Relaxed structures from a DFT study of these cases:
- solid W(C4H6)3 (C4H6 has SMILES C=CC=C); molecular crystal, 2 formula units per primitive cell, hypothetical packing copied from the Mo analogue, an ordered model of a disordered crystal
- gaseous W(C4H6)3 (C4H6 has SMILES C=CC=C); 2 formula units per primitive cell, hypothetical packing copied from the Mo analogue, an ordered model of a disordered crystal

They can include metastable forms, forms that only their symmetry keeps from distorting, and reference structures, such as a clean host or a free molecule. Many lattices were held, and may come from another functional.

The crystal (W(C4H6)3), relaxed in rev-vdW-DF2 with the lattice free:
{"group": "P6_3/m", "cell": {"a": 7.256, "c": 11.337}, "sites": [["C", "12i", 0.0102, 0.5886, 0.1883], ["C", "12i", 0.1499, 0.386, 0.6277], ["H", "12i", 0.0809, 0.8274, 0.6551], ["H", "12i", 0.1127, 0.5424, 0.1416], ["H", "12i", 0.1609, 0.4097, 0.5322], ["W", "2d", "1/3", "2/3", 0.75]]}

A free molecule (12 C, 18 H and 1 W atoms), relaxed in rev-vdW-DF2:
31
pbc="F F F"
H -2.59 0.569 -0.958
H -2.714 0.802 0.85
H -1.098 0.622 -2.521
H 0.693 0.925 -2.72
H -0.159 -2.52 1.256
H -1.718 -1.685 1.715
H 1.333 -2.466 -0.308
H 1.688 -1.562 -1.855
H 0.511 1.87 2.047
H -0.678 0.699 2.79
H 2.004 1.924 0.484
H 2.729 0.822 -0.78
H -1.178 2.77 0.674
H 0.522 2.831 -1.107
H -2.435 -1.766 -0.683
H -0.736 -1.704 -2.463
H 1.064 -1.096 2.68
H 2.763 -1.035 0.899
C -2.08 0.875 -0.037
C -0.166 0.944 -2.043
C -0.943 -1.814 0.955
C 0.971 -1.745 -1.051
C 0.152 0.835 2.091
C 2.066 0.904 0.085
C -1.209 2.019 -0.118
C -0.245 2.053 -1.129
C -1.38 -1.863 -0.416
C -0.416 -1.829 -1.426
C 1.143 -0.207 2.05
C 2.107 -0.173 1.039
W 0 0 0
